Relaxed point defects in Zr4N5 (I4/m)

Each is one defect in a periodic cell, named by the atoms that it adds and removes. Nearby atoms may have rearranged, and its site needn't be the most stable one. Unless it was free, the lattice is the bulk crystal's, which may come from another functional.

One N vacancy (N39Zr32, net moment 0.9 μB), relaxed in r2SCAN:
71
Lattice="-7.2553 7.2553 0 7.2553 0 8.9269 14.5106 14.5106 17.8538" pbc="T T T"
Zr 0.833 2.347 2.232
N -2.867 5.916 2.232
Zr 2.879 1.521 4.464
N 3.628 3.628 4.466
Zr 1.527 4.397 4.484
N -0.788 4.936 4.468
N -2.319 8.043 4.468
Zr 5.155 0.744 6.701
N 1.318 4.433 6.709
N 4.433 5.938 6.681
Zr 2.101 6.511 6.701
N 0 7.255 6.69
Zr 0.744 9.356 6.701
N -1.318 10.077 6.709
Zr 5.734 2.879 8.927
N 3.628 3.628 8.924
N 6.468 4.936 8.923
Zr 4.397 5.728 8.906
N 2.308 6.451 8.928
N 4.936 8.043 8.923
Zr 2.879 8.776 8.927
N 0.804 9.563 8.928
Zr 1.527 11.652 8.906
N 8.594 4.389 11.159
Zr 6.51 5.211 11.159
N 7.255 7.255 11.159
Zr 5.211 8.001 11.159
N 2.759 8.548 11.159
Zr 8.001 9.299 11.159
N 5.916 10.122 11.159
N 4.496 13.217 11.159
Zr 2.044 13.765 11.159
N 9.574 6.468 13.395
Zr 10.114 8.783 13.411
N 8.043 9.574 13.395
Zr 5.728 10.114 13.411
N 10.883 10.883 13.393
Zr 8.776 11.632 13.39
N 6.451 12.203 13.39
Zr 4.377 12.99 13.39
N 4.948 15.315 13.39
Zr 12.41 7.999 15.616
N 10.077 8.573 15.636
N 8.573 11.688 15.608
Zr 6.511 12.41 15.616
N 11.688 13.193 15.636
Zr 9.356 13.767 15.616
N 7.255 14.511 15.628
Zr 7.999 16.611 15.616
N 5.938 17.333 15.608
Zr 12.983 10.114 17.833
N 9.574 13.723 17.85
Zr 10.114 16.038 17.833
N 8.043 16.829 17.85
N 10.883 10.883 17.851
N 13.706 12.203 17.855
Zr 11.632 12.99 17.854
N 12.203 15.315 17.855
Zr 8.776 18.887 17.854
N 15.804 11.751 20.086
Zr 13.678 12.163 20.086
Zr 12.163 15.344 20.086
N 10.122 15.85 20.086
N 13.217 17.27 20.086
Zr 9.603 20.933 20.086
N 16.818 13.706 22.316
N 15.315 16.818 22.316
Zr 12.99 17.389 22.317
Zr 11.652 20.239 22.338
N 17.333 15.828 24.535
Zr 13.767 19.665 24.555
